Relaxed point defects in Cu2InAlS2Se2 (C2)

Each is one defect in a periodic cell, named by the atoms that it adds and removes. Nearby atoms may have rearranged, and its site needn't be the most stable one. Unless it was free, the lattice is the bulk crystal's, which may come from another functional.

Cu in place of one Al atom (Al5Cu13In6S12Se12, charge -2), loosely relaxed in r2SCAN:
48
Lattice="-7.8709 -5.5459 3.9159 -7.8709 5.5459 3.9159 -7.8642 0 -7.8174" pbc="T T T"
Se -11.783 1.479 -5.693
Cu -11.833 -0.179 -3.975
In -7.856 0.016 -4.008
S -13.716 -1.476 -3.935
S -9.918 -1.455 -3.857
S -13.822 4.074 -3.859
Cu -15.702 5.377 -3.86
Se -15.756 -4.063 -2.122
Se -11.79 1.449 -2.094
Al -9.833 -2.711 -1.966
Al -13.759 2.81 -1.964
Cu -13.81 -2.678 -1.944
Cu -17.699 -2.629 -1.947
Cu -17.707 2.901 -1.94
Cu -9.827 2.961 -1.931
Se -11.797 -4.056 -1.815
Se -15.725 1.452 -1.825
Se -7.867 1.453 -1.826
S -9.744 -1.457 -0.062
S -17.582 -1.465 0.02
Cu -15.741 -0.174 0.018
Cu -7.856 -0.161 -0.001
In -19.573 -0.09 0.034
In -11.806 -0.032 0.009
S -13.682 4.062 -0.049
Cu -11.816 5.384 -0.02
S -13.853 -1.467 0.072
S -5.988 -1.477 0.081
In -3.941 0.017 0.096
S -9.931 4.092 0.084
Se -11.806 -4.101 1.833
Se -15.725 1.495 1.827
Se -7.878 1.491 1.816
Cu -9.843 -2.591 1.947
Al -13.768 -2.74 1.969
Al -5.91 -2.739 1.987
Al -9.838 2.838 1.987
Cu -13.769 2.949 1.973
Cu -5.857 2.869 1.958
Se -7.885 -4.098 2.095
Se -11.817 1.49 2.099
S -13.686 -1.476 3.874
S -9.952 -1.469 3.92
Cu -11.793 -0.182 3.884
In -7.962 -0.084 3.886
In -15.732 -0.037 3.905
S -9.755 4.085 3.885
Se -11.821 1.444 5.749

Cu in place of one Al atom (Al5Cu13In6S12Se12, charge -1, atomic moments summing to 0.9 μB), relaxed in r2SCAN:
48
Lattice="-7.8709 -5.5459 3.9159 -7.8709 5.5459 3.9159 -7.8642 0 -7.8174" pbc="T T T"
Se -11.769 1.498 -5.678
Cu -11.83 -0.165 -3.972
In -7.858 0.013 -3.996
S -13.7 -1.472 -3.945
S -9.918 -1.456 -3.864
S -13.826 4.073 -3.856
Cu -15.698 5.384 -3.883
Se -15.753 -4.067 -2.125
Se -11.797 1.45 -2.085
Cu -13.806 -2.672 -1.957
Al -9.833 -2.71 -1.97
Al -13.765 2.813 -1.954
Cu -17.68 -2.613 -1.927
Cu -17.701 2.899 -1.943
Cu -9.846 2.952 -1.928
Se -11.796 -4.059 -1.806
Se -15.727 1.444 -1.822
Se -7.876 1.454 -1.822
S -9.739 -1.462 -0.059
S -17.601 -1.468 0.037
Cu -15.753 -0.175 0.028
Cu -7.855 -0.165 0
In -19.602 -0.066 0.027
In -11.805 -0.042 0.009
S -13.69 4.065 -0.039
Cu -11.818 5.383 -0.006
S -13.866 -1.478 0.062
S -5.975 -1.461 0.066
In -3.921 0.019 0.08
S -9.936 4.089 0.082
Se -11.806 -4.091 1.829
Se -15.729 1.476 1.826
Se -7.866 1.483 1.814
Al -13.777 -2.742 1.971
Al -5.898 -2.738 1.967
Cu -9.848 -2.592 1.952
Al -9.836 2.829 1.985
Cu -13.772 2.935 1.977
Cu -5.857 2.864 1.96
Se -7.883 -4.082 2.091
Se -11.816 1.48 2.095
S -13.691 -1.473 3.875
S -9.949 -1.469 3.921
Cu -11.794 -0.192 3.881
In -7.946 -0.079 3.885
In -15.74 -0.042 3.917
S -9.746 4.085 3.884
Se -11.812 1.444 5.732

Cu in place of one In atom (Al6Cu13In5S12Se12, charge -2), relaxed in r2SCAN:
48
Lattice="-7.8709 -5.5459 3.9159 -7.8709 5.5459 3.9159 -7.8642 0 -7.8174" pbc="T T T"
Se -11.786 1.484 -5.723
S -13.799 -1.372 -3.955
S -9.936 -1.462 -3.854
Cu -11.854 -0.205 -3.928
In -7.877 -0.028 -3.918
S -13.846 4.08 -3.854
Se -15.731 -4.066 -2.088
Se -11.811 1.476 -2.096
Al -17.699 -2.66 -2.026
Cu -13.765 -2.569 -2.007
Se -15.738 1.385 -1.97
Al -13.855 2.763 -1.957
Cu -9.834 2.926 -1.954
Al -9.835 -2.715 -1.95
Cu -17.642 2.869 -1.934
Se -11.811 -4.07 -1.813
Se -7.867 1.46 -1.796
Cu -15.734 -0.133 -0.115
S -13.694 4.072 -0.052
S -17.615 -1.468 -0.046
S -9.751 -1.47 -0.035
In -19.668 -0.03 -0.012
In -11.802 -0.023 -0.001
In -3.941 -0.037 0.012
Cu -11.8 5.36 -0.013
S -13.862 -1.461 0.062
S -6.001 -1.468 0.065
Cu -7.877 -0.128 0.088
S -9.91 4.074 0.079
Se -11.809 -4.079 1.816
Se -15.75 1.457 1.797
Cu -5.968 2.868 1.949
Al -13.774 -2.717 1.97
Al -5.914 -2.658 2.045
Cu -9.855 -2.58 2.028
Se -7.871 1.377 1.971
Al -9.75 2.759 1.978
Cu -13.776 2.916 1.962
Se -7.885 -4.065 2.095
Se -11.8 1.471 2.1
S -13.679 -1.467 3.878
Cu -11.759 -0.203 3.91
Cu -7.874 -0.138 3.891
In -15.731 -0.024 3.919
S -9.76 4.076 3.877
Cu -7.869 5.373 3.902
S -9.818 -1.372 3.976
Se -11.829 1.487 5.731

Cu in place of one In atom (Al6Cu13In5S12Se12, charge -1, atomic moments summing to 0.9 μB), loosely relaxed in r2SCAN:
48
Lattice="-7.8709 -5.5459 3.9159 -7.8709 5.5459 3.9159 -7.8642 0 -7.8174" pbc="T T T"
Se -11.787 1.476 -5.724
S -13.802 -1.365 -3.956
S -9.928 -1.469 -3.865
Cu -11.845 -0.212 -3.922
In -7.87 -0.024 -3.922
S -13.853 4.087 -3.866
Se -15.724 -4.065 -2.087
Se -11.803 1.461 -2.102
Al -17.695 -2.679 -2.002
Al -9.839 -2.722 -1.952
Cu -13.764 -2.562 -2.009
Se -15.757 1.367 -1.985
Al -13.836 2.756 -1.992
Cu -9.833 2.921 -1.952
Cu -17.647 2.86 -1.923
Se -11.815 -4.071 -1.806
Se -7.865 1.457 -1.789
Cu -15.736 -0.111 -0.099
S -13.704 4.049 -0.07
S -17.614 -1.464 -0.04
S -9.737 -1.456 -0.036
In -19.668 -0.027 -0.002
In -11.805 -0.023 0.001
In -3.929 -0.034 0.009
Cu -11.813 5.355 -0.004
S -13.864 -1.458 0.06
S -5.992 -1.465 0.056
Cu -7.854 -0.12 0.094
S -9.919 4.068 0.076
Se -11.797 -4.072 1.818
Se -15.739 1.463 1.789
Al -13.772 -2.716 1.968
Al -5.921 -2.661 2.031
Cu -9.849 -2.562 2.03
Se -7.865 1.383 1.98
Al -9.767 2.766 1.98
Cu -13.771 2.921 1.96
Cu -5.958 2.866 1.954
Se -7.891 -4.061 2.091
Se -11.802 1.466 2.102
S -13.685 -1.468 3.883
Cu -11.765 -0.204 3.921
Cu -7.897 -0.13 3.886
In -15.74 -0.029 3.915
S -9.753 4.072 3.881
Cu -7.875 5.384 3.903
S -9.832 -1.368 3.992
Se -11.835 1.485 5.733

Al in place of one S atom (Al7Cu12In6S11Se12, charge +1), relaxed in r2SCAN:
48
Lattice="-7.8709 -5.5459 3.9159 -7.8709 5.5459 3.9159 -7.8642 0 -7.8174" pbc="T T T"
Se -11.746 1.487 -5.673
Al -14.546 3.685 -4.042
S -13.692 -1.463 -3.927
S -9.978 -1.457 -3.828
Cu -11.838 -0.148 -3.814
In -7.906 -0.072 -3.803
In -15.717 -0.011 -3.844
Se -11.861 -4.318 -2.023
Se -15.68 -4.116 -2.018
Al -9.944 -2.868 -2.021
Cu -13.649 -2.712 -1.99
Se -11.934 1.5 -2.036
Al -17.63 -2.715 -1.906
Cu -17.613 2.927 -1.884
Cu -9.932 2.894 -1.907
Se -7.927 1.492 -1.728
Al -14.023 2.718 -1.734
Se -15.903 1.246 -1.609
In -19.983 -0.335 -0.367
Cu -7.911 -0.439 -0.336
S -9.819 -1.577 -0.09
Cu -11.857 5.356 -0.081
S -17.721 -1.534 0.007
S -13.859 -1.546 0.001
In -11.83 -0.061 -0.001
In -3.994 0.043 0.009
Cu -0.368 0.12 -0.035
S -5.981 -1.457 0.073
S -13.732 4.051 0.096
S -9.95 4.096 0.079
Cu -15.791 -0.383 0.173
Se -11.81 -4.117 1.766
Se -15.748 1.448 1.818
Al -13.778 -2.768 1.905
Se -7.853 -4.036 2.041
Al -5.852 -2.698 1.981
Cu -9.88 -2.631 1.968
Cu -13.727 2.843 2.047
Al -9.8 2.885 1.981
Se -11.695 1.446 2.11
Se -7.582 1.891 2.125
S -13.652 -1.349 3.674
In -15.777 -0.042 3.88
S -9.774 4.091 3.95
S -9.89 -1.484 3.964
Cu -11.729 -0.143 3.993
Cu -13.151 -2.153 5.706
Se -11.753 1.57 5.707

Al in place of one S atom (Al7Cu12In6S11Se12, charge +3), loosely relaxed in r2SCAN:
48
Lattice="-7.8709 -5.5459 3.9159 -7.8709 5.5459 3.9159 -7.8642 0 -7.8174" pbc="T T T"
Se -11.782 1.503 -5.65
Al -14.434 3.759 -4.19
S -13.633 -1.479 -3.926
Cu -11.797 -0.162 -3.856
In -15.677 -0.104 -3.85
In -7.89 -0.02 -3.861
S -9.933 -1.447 -3.83
Se -15.71 -4.092 -2.084
Se -11.754 1.493 -2.063
Al -17.669 -2.68 -1.953
Cu -13.698 -2.663 -1.958
Al -9.831 -2.738 -1.951
Cu -9.817 2.984 -1.99
Cu -17.768 2.9 -1.876
Se -11.8 -4.128 -1.807
Se -15.776 1.504 -1.793
Se -7.864 1.519 -1.793
Al -13.728 2.679 -1.588
S -17.614 -1.418 -0.058
Cu -0.336 0.044 -0.076
S -13.843 -1.457 -0.009
S -9.676 -1.46 -0.025
Cu -15.728 -0.163 0.04
In -19.795 -0.122 0.008
In -11.751 -0.062 0.029
Cu -7.822 -0.114 0.004
In -3.968 0.042 0.011
Cu -11.745 5.412 0.039
S -5.971 -1.431 0.071
S -9.896 4.102 0.051
S -13.652 4.161 0.076
Cu -5.839 2.723 1.52
Se -11.751 -4.049 1.819
Se -15.704 1.504 1.797
Al -13.746 -2.722 1.884
Se -7.843 1.54 1.908
Al -9.878 2.869 1.942
Se -7.833 -4.057 2.04
Al -5.844 -2.7 1.97
Cu -9.808 -2.6 1.952
Cu -13.745 2.917 2.014
Se -11.788 1.477 2.104
S -13.619 -1.387 3.751
S -9.893 -1.454 3.948
Cu -11.724 -0.117 3.916
In -15.727 -0.028 3.855
S -9.775 4.034 3.945
Se -11.798 1.436 5.753

Al in place of one S atom (Al7Cu12In6S11Se12, charge -1), relaxed in r2SCAN:
48
Lattice="-7.8709 -5.5459 3.9159 -7.8709 5.5459 3.9159 -7.8642 0 -7.8174" pbc="T T T"
Se -11.866 1.539 -5.674
Al -14.235 4.015 -4.076
S -13.674 -1.451 -3.918
Cu -11.798 -0.138 -3.863
In -7.834 -0.072 -3.894
S -9.922 -1.445 -3.819
In -15.72 -0.01 -3.812
Se -15.719 -4.209 -2.166
Al -9.869 -2.783 -1.951
Cu -13.733 -2.726 -2.003
Se -11.838 1.478 -2.033
Se -11.78 -4.158 -1.878
Al -17.651 -2.76 -1.912
Cu -17.665 2.939 -1.913
Al -13.834 2.87 -1.87
Cu -9.844 2.875 -1.923
Se -7.857 1.45 -1.799
Se -15.794 1.394 -1.676
Cu -0.346 -0.048 -0.244
S -9.772 -1.501 -0.052
S -17.487 -1.571 -0.015
S -13.833 -1.532 -0.026
In -19.771 -0.371 -0.031
Cu -7.927 -0.189 -0.006
In -11.808 -0.06 -0.014
In -4.07 0.01 0.037
Cu -11.809 5.387 -0.016
S -6.053 -1.472 0.113
Cu -15.685 -0.228 0.068
S -13.666 4.055 0.116
S -9.928 4.072 0.07
Cu -6.001 2.842 1.62
Se -11.795 -4.083 1.827
Se -7.945 1.421 1.835
Al -13.769 -2.74 1.88
Se -15.743 1.431 1.857
Se -7.908 -3.939 2.02
Al -5.835 -2.732 2.007
Cu -9.905 -2.548 1.989
Al -9.898 2.835 1.978
Se -11.814 1.423 2.116
Cu -13.783 2.87 2.067
S -13.644 -1.407 3.719
S -9.916 4.085 3.89
S -9.91 -1.467 4.019
In -15.738 -0.057 3.972
Cu -11.751 -0.104 4.017
Se -11.754 1.512 5.806

Al in place of one S atom (Al7Cu12In6S11Se12, charge -3), loosely relaxed in r2SCAN:
48
Lattice="-7.8709 -5.5459 3.9159 -7.8709 5.5459 3.9159 -7.8642 0 -7.8174" pbc="T T T"
Al -14.191 3.511 -4.105
S -13.708 -1.422 -3.958
Cu -11.804 -0.096 -3.956
In -7.838 -0.049 -3.92
Cu -15.24 -5.246 -3.834
S -9.91 -1.453 -3.846
Al -9.891 -2.752 -1.957
Se -11.782 1.362 -1.989
Cu -17.474 2.927 -1.972
Cu -9.91 3.007 -1.954
Se -15.79 -3.893 -1.949
Al -17.923 -2.732 -1.91
Cu -13.716 -2.548 -1.934
Se -11.83 -4.072 -1.843
Se -7.956 1.508 -1.846
Al -13.766 2.742 -1.789
Se -15.72 1.229 -1.597
In -3.626 -0.605 -0.346
Cu -8.042 -0.181 -0.119
In -20.413 0.055 -0.099
S -18.083 -1.454 -0.044
S -9.828 -1.543 -0.041
S -6.136 -1.384 0.043
Cu -11.81 5.435 0.024
S -14.004 -1.45 0.083
In -11.869 -0.105 0.099
S -13.672 4.057 0.123
S -9.928 4.106 0.108
Cu -16.089 -0.404 0.168
Cu -5.859 2.588 1.644
Se -8.092 1.364 1.715
Se -11.864 -4.036 1.846
Se -3.905 1.172 1.791
Se -15.806 1.408 1.839
Al -13.807 -2.746 1.932
Al -5.891 -2.603 1.884
Cu -9.932 -2.596 2.022
Se -7.876 -3.955 2.053
Se -11.802 1.489 2.123
Cu -13.817 2.853 2.084
Al -9.866 3.065 2.21
S -13.689 -1.468 3.809
In -7.888 0.052 3.923
S -9.953 -1.433 4.013
Cu -11.823 -0.103 3.96
In -15.739 -0.049 3.967
S -8.6 3.939 4.01
Se -11.743 1.662 5.709

Al in place of one S atom (Al7Cu12In6S11Se12, charge +2, atomic moments summing to 0.7 μB), loosely relaxed in r2SCAN:
48
Lattice="-7.8709 -5.5459 3.9159 -7.8709 5.5459 3.9159 -7.8642 0 -7.8174" pbc="T T T"
Se -11.736 1.489 -5.652
Al -14.616 3.624 -4.054
S -13.683 -1.467 -3.919
In -15.717 -0.048 -3.867
S -9.985 -1.465 -3.833
Cu -11.836 -0.153 -3.809
In -7.922 -0.066 -3.81
Se -11.866 -4.314 -1.998
Se -15.674 -4.122 -2.032
Al -9.946 -2.863 -2.022
Cu -13.656 -2.708 -1.984
Se -11.889 1.5 -2.034
Cu -9.919 2.935 -1.955
Al -17.621 -2.72 -1.935
Cu -17.678 2.902 -1.882
Se -15.884 1.305 -1.657
Se -7.927 1.498 -1.737
Al -13.939 2.697 -1.686
Cu -7.903 -0.435 -0.347
In -20 -0.33 -0.298
S -9.802 -1.578 -0.094
Cu -11.846 5.365 -0.055
S -17.692 -1.49 -0.035
S -13.862 -1.53 0
In -11.81 -0.074 0.018
In -3.991 0.055 0.016
Cu -0.36 0.099 -0.042
S -5.972 -1.45 0.077
Cu -15.788 -0.304 0.146
S -13.724 4.07 0.096
S -9.949 4.091 0.071
Se -11.805 -4.107 1.778
Se -15.741 1.464 1.819
Al -13.778 -2.763 1.908
Se -7.864 -4.037 2.047
Al -5.865 -2.697 1.985
Cu -9.878 -2.629 1.957
Cu -13.723 2.846 2.044
Al -9.814 2.873 1.972
Se -11.71 1.443 2.117
Se -7.603 1.856 2.112
S -13.665 -1.356 3.697
In -15.78 -0.036 3.885
S -9.9 -1.481 3.952
Cu -11.743 -0.15 3.997
S -9.765 4.066 3.958
Cu -13.153 -2.184 5.711
Se -11.786 1.531 5.73

Al in place of one S atom (Al7Cu12In6S11Se12, charge -2, atomic moments summing to 0.5 μB), loosely relaxed in r2SCAN:
48
Lattice="-7.8709 -5.5459 3.9159 -7.8709 5.5459 3.9159 -7.8642 0 -7.8174" pbc="T T T"
Al -14.234 3.51 -4.083
S -13.698 -1.432 -3.959
Cu -15.231 -5.252 -3.904
Cu -11.801 -0.111 -3.947
In -7.837 -0.051 -3.909
In -15.76 -0.006 -3.865
S -9.907 -1.452 -3.842
Se -15.744 -3.927 -1.973
Al -9.895 -2.746 -1.953
Se -11.755 1.344 -1.988
Cu -9.904 3.015 -1.956
Al -17.873 -2.747 -1.921
Cu -13.705 -2.541 -1.914
Cu -17.468 2.921 -1.943
Se -11.84 -4.085 -1.847
Se -7.956 1.512 -1.838
Al -13.773 2.623 -1.8
Se -15.748 1.202 -1.589
In -3.696 -0.562 -0.378
S -18.071 -1.467 -0.058
Cu -8.029 -0.127 -0.055
In -20.36 0.062 -0.117
S -9.814 -1.515 -0.036
S -6.154 -1.382 0.017
S -13.676 4.037 0.043
Cu -11.822 5.423 0.019
S -13.995 -1.441 0.104
In -11.861 -0.096 0.117
S -9.932 4.106 0.116
Cu -16.084 -0.417 0.199
Cu -5.882 2.529 1.593
Se -11.87 -4.028 1.821
Se -3.897 1.197 1.829
Se -15.804 1.424 1.83
Se -8.051 1.414 1.787
Al -13.813 -2.742 1.945
Al -5.891 -2.592 1.869
Se -7.879 -3.935 2.03
Cu -9.938 -2.589 2.01
Cu -13.81 2.868 2.037
Se -11.789 1.503 2.142
Al -9.888 3.106 2.226
S -13.699 -1.453 3.837
In -15.761 -0.027 3.948
S -9.967 -1.448 4.004
Cu -11.828 -0.104 3.983
S -8.636 3.958 4.023
Se -11.74 1.674 5.704

Al in place of one Se atom (Al7Cu12In6S12Se11, charge +1), relaxed in r2SCAN:
48
Lattice="-7.8709 -5.5459 3.9159 -7.8709 5.5459 3.9159 -7.8642 0 -7.8174" pbc="T T T"
Se -11.795 1.457 -5.845
Cu -11.799 -0.115 -3.966
S -13.674 -1.424 -3.926
S -9.893 -1.372 -3.884
In -7.83 0.005 -3.91
S -13.854 4.025 -3.837
Se -15.695 -4.066 -2.117
Se -11.819 1.472 -2.106
Al -17.715 -2.693 -1.952
Al -13.853 2.75 -1.969
Cu -14.036 -2.367 -1.871
Al -9.857 -2.423 -1.868
Cu -17.787 2.883 -1.919
Cu -9.828 2.909 -1.942
Se -15.82 1.426 -1.825
Se -7.811 1.493 -1.806
Se -19.66 1.335 -1.696
Al -12 -3.687 -1.244
Cu -11.863 5.134 -0.443
In -3.896 -0.069 -0.126
S -17.603 -1.498 -0.027
Cu -15.732 -0.192 -0.033
Cu -7.657 -0.083 0.037
S -13.763 3.957 -0.01
S -5.921 -1.532 0.097
S -13.787 -1.348 0.106
S -9.589 -1.264 0.072
In -11.675 0.108 0.07
S -9.898 4.061 0.072
In -19.676 -0.137 0.66
Se -11.789 -4.062 1.529
Se -15.925 1.473 1.792
Se -7.826 1.534 1.83
Cu -9.804 -2.602 1.942
Al -5.826 -2.794 2.036
Al -13.743 -2.681 1.974
Cu -13.877 2.822 2.016
Al -9.828 2.825 2.005
Cu -5.849 2.957 1.964
Se -7.866 -4.076 2.1
Se -11.81 1.488 2.235
S -9.951 -1.47 3.945
S -13.648 -1.431 3.874
In -15.72 -0.002 3.902
In -7.91 -0.023 3.865
S -9.723 4.068 3.916
Cu -7.834 5.346 3.879
Cu -11.777 -0.095 4.133

Al in place of one Se atom (Al7Cu12In6S12Se11, charge -1), loosely relaxed in r2SCAN:
48
Lattice="-7.8709 -5.5459 3.9159 -7.8709 5.5459 3.9159 -7.8642 0 -7.8174" pbc="T T T"
Se -11.841 1.486 -5.741
In -7.796 0.029 -3.971
S -13.683 -1.456 -3.876
S -9.864 -1.362 -3.928
Cu -11.791 -0.15 -3.925
S -13.751 4.109 -3.806
Se -15.777 -4.056 -2.173
Se -11.802 1.46 -2.077
Al -17.741 -2.712 -1.958
Al -9.978 -2.617 -2.013
Al -13.81 2.79 -1.987
Se -15.79 1.457 -1.854
Cu -17.79 2.9 -1.947
Cu -9.803 2.887 -1.948
Cu -14.075 -2.388 -1.768
Se -19.659 1.35 -1.789
Se -7.794 1.461 -1.816
Al -12.156 -3.743 -1.316
Cu -11.91 5.121 -0.443
S -17.509 -1.546 -0.052
In -3.871 0.013 -0.056
S -9.649 -1.359 -0.023
Cu -7.731 -0.155 0.02
Cu -15.808 -0.03 0.039
S -13.78 3.925 0.003
S -5.896 -1.49 0.148
In -11.71 0.021 0.059
S -9.909 4.065 0.063
S -13.89 -1.238 0.205
In -19.409 0.004 0.683
Se -11.803 -4.117 1.614
Se -7.836 1.504 1.822
Cu -9.855 -2.62 1.901
Se -15.811 1.548 1.856
Al -5.818 -2.783 2.049
Al -13.732 -2.682 1.958
Al -9.815 2.833 1.995
Cu -5.902 2.998 2.02
Se -7.862 -4.069 2.087
Cu -13.777 2.88 2.071
Se -11.775 1.479 2.2
Cu -7.794 5.312 3.834
S -13.663 -1.456 3.895
S -9.957 -1.481 3.928
In -7.896 -0.053 3.882
In -15.725 -0.009 3.884
S -9.708 4.079 3.895
Cu -11.791 -0.116 4.083

Al in place of one Se atom (Al7Cu12In6S12Se11, charge -3), loosely relaxed in r2SCAN:
48
Lattice="-7.8709 -5.5459 3.9159 -7.8709 5.5459 3.9159 -7.8642 0 -7.8174" pbc="T T T"
Se -11.847 1.507 -5.479
In -7.813 0.006 -3.979
S -13.737 -1.464 -3.895
S -9.825 -1.437 -3.833
Cu -11.775 -0.262 -3.83
S -13.904 4.05 -3.797
Se -15.867 -4.032 -2.129
Se -11.802 1.432 -2.009
Al -13.824 2.743 -1.965
Cu -9.809 2.884 -1.953
Cu -13.997 -2.531 -1.888
Cu -17.789 2.87 -1.895
Al -17.827 -2.691 -1.837
Al -9.783 -2.631 -1.841
Se -15.79 1.406 -1.849
Se -7.765 1.468 -1.842
Se -19.694 1.323 -1.74
Al -12.013 -3.611 -1.484
Cu -11.796 5.108 -0.534
In -3.932 0.365 -0.203
S -17.632 -1.422 0.016
S -9.558 -1.269 0.046
Cu -7.631 -0.102 0.039
S -13.714 3.972 -0.029
S -13.983 -1.254 0.101
In -11.752 -0.066 0.09
Cu -15.869 -0.024 0.099
S -9.854 4.028 0.082
S -5.879 -1.515 0.2
In -19.744 -0.027 0.71
Se -11.766 -3.947 0.965
Al -13.675 -2.721 1.807
Se -7.826 1.569 1.82
Cu -9.845 -2.643 1.906
Se -15.645 1.567 1.893
Al -5.866 -2.794 2.042
Cu -5.836 2.984 1.959
Se -7.892 -4.139 2.12
Al -9.811 2.858 2.063
Cu -13.654 2.962 2.08
Se -11.744 1.442 2.211
S -13.621 -1.518 3.808
In -7.919 -0.058 3.819
In -15.68 -0.051 3.888
Cu -7.934 5.301 3.929
S -9.975 -1.533 3.969
S -9.809 4.04 3.953
Cu -11.788 -0.123 4.119

Al in place of one Se atom (Al7Cu12In6S12Se11, charge -2, atomic moments summing to 0.5 μB), loosely relaxed in r2SCAN:
48
Lattice="-7.8709 -5.5459 3.9159 -7.8709 5.5459 3.9159 -7.8642 0 -7.8174" pbc="T T T"
Se -11.805 1.525 -5.512
In -7.804 0 -3.955
S -13.71 -1.447 -3.921
S -9.84 -1.41 -3.88
Cu -11.773 -0.223 -3.854
S -13.88 4.052 -3.803
Se -15.786 -4.035 -2.112
Se -11.802 1.438 -2.027
Al -13.826 2.747 -1.971
Al -9.841 -2.533 -1.884
Cu -14.033 -2.402 -1.86
Cu -17.811 2.864 -1.927
Cu -9.808 2.882 -1.949
Al -17.775 -2.688 -1.849
Se -15.798 1.42 -1.847
Se -7.772 1.462 -1.828
Se -19.694 1.315 -1.741
Al -12.025 -3.637 -1.453
Cu -11.824 5.1 -0.535
In -3.96 0.335 -0.192
S -17.576 -1.433 0.018
S -9.574 -1.27 0.037
Cu -7.632 -0.119 0.039
S -13.729 3.949 -0.019
S -13.906 -1.264 0.125
Cu -15.797 -0.042 0.062
In -11.716 0.01 0.109
S -9.869 4.02 0.082
S -5.891 -1.539 0.188
In -19.675 -0.072 0.669
Se -11.787 -3.993 1.006
Se -7.83 1.531 1.839
Al -13.671 -2.743 1.856
Cu -9.858 -2.647 1.897
Se -15.766 1.545 1.877
Al -5.873 -2.813 2.029
Cu -5.842 2.962 1.971
Se -7.907 -4.136 2.119
Cu -13.733 2.917 2.077
Al -9.816 2.858 2.074
Se -11.767 1.462 2.24
S -13.633 -1.517 3.829
In -15.695 -0.051 3.894
In -7.925 -0.057 3.856
Cu -7.907 5.303 3.92
S -9.964 -1.534 3.96
S -9.798 4.066 3.951
Cu -11.788 -0.138 4.123

Al in place of one Cu atom (Al7Cu11In6S12Se12, charge +2), loosely relaxed in r2SCAN:
48
Lattice="-7.8709 -5.5459 3.9159 -7.8709 5.5459 3.9159 -7.8642 0 -7.8174" pbc="T T T"
Se -11.835 1.486 -5.676
S -13.697 -1.473 -3.925
Cu -11.821 -0.182 -3.891
S -9.949 -1.467 -3.836
In -7.868 -0.112 -3.81
S -13.888 4.144 -3.839
Se -15.738 -4.101 -2.059
Se -11.818 1.478 -2.102
Al -17.764 -2.69 -1.969
Cu -9.848 2.907 -1.963
Al -9.842 -2.722 -1.919
Cu -13.717 -2.617 -1.942
Al -13.791 2.792 -1.887
Cu -17.698 2.954 -1.931
Se -11.807 -4.095 -1.793
Se -15.77 1.477 -1.807
Se -7.878 1.48 -1.813
S -17.608 -1.485 -0.041
S -13.865 -1.458 0.042
S -9.746 -1.459 -0.02
Cu -15.741 -0.166 0
Cu -7.866 -0.168 -0.018
In -11.804 -0.019 0.005
In -19.565 0.052 -0.017
In -4.038 0.053 0.013
S -13.672 4.07 -0.014
S -9.935 4.072 0.034
Cu -11.802 5.357 -0.01
S -6 -1.478 0.062
Se -11.803 -4.095 1.793
Se -15.735 1.483 1.817
Se -7.843 1.475 1.811
Al -13.766 -2.726 1.938
Al -9.814 2.795 1.905
Al -5.846 -2.689 1.985
Cu -9.885 -2.62 1.957
Cu -13.764 2.911 1.974
Cu -5.918 2.957 1.951
Se -7.874 -4.096 2.067
Se -11.794 1.487 2.109
In -15.737 -0.108 3.817
S -13.662 -1.473 3.857
S -9.915 -1.468 3.947
Cu -11.788 -0.186 3.864
In -7.871 -0.016 3.908
S -9.724 4.141 3.865
Al -7.874 5.48 3.908
Se -11.782 1.484 5.675

In in place of one S atom (Al6Cu12In7S11Se12, charge +1), loosely relaxed in r2SCAN:
48
Lattice="-7.8709 -5.5459 3.9159 -7.8709 5.5459 3.9159 -7.8642 0 -7.8174" pbc="T T T"
Se -11.769 1.458 -5.666
In -14.19 3.881 -3.954
S -13.659 -1.456 -3.94
In -7.846 -0.041 -3.854
S -9.913 -1.426 -3.815
Cu -11.8 -0.152 -3.805
In -15.711 -0.055 -3.813
Se -15.688 -4.068 -2.056
Cu -13.656 -2.66 -1.977
Se -11.864 1.482 -2.016
Se -11.767 -4.149 -1.895
Al -9.83 -2.752 -1.947
Al -17.672 -2.692 -1.905
Cu -9.873 2.917 -1.917
Cu -17.575 2.999 -1.895
Se -7.879 1.518 -1.793
Al -13.969 2.606 -1.673
Se -15.915 1.254 -1.615
In -19.784 0 -0.262
S -17.706 -1.505 0.006
S -13.832 -1.501 0.011
S -9.694 -1.455 -0.037
S -5.972 -1.39 0.031
In -11.771 -0.07 0.021
Cu -7.836 -0.103 0.022
In -3.923 0.016 -0.01
Cu -11.803 5.387 -0.04
S -13.678 4.075 0.058
S -9.909 4.109 0.063
Cu -15.77 -0.353 0.177
Cu -5.807 2.705 1.496
Se -11.765 -4.083 1.78
Se -15.705 1.472 1.823
Al -13.746 -2.738 1.897
Al -5.82 -2.638 1.931
Se -7.822 1.528 1.908
Al -9.832 2.862 1.945
Se -7.815 -3.974 1.985
Cu -9.85 -2.591 1.955
Cu -13.739 2.9 2.018
Se -11.757 1.477 2.093
S -13.611 -1.388 3.74
Cu -8.277 -5.322 3.809
Cu -11.719 -0.114 3.94
In -15.723 -0.039 3.879
S -9.695 4.094 3.893
S -9.907 -1.48 3.974
Se -11.702 1.657 5.608
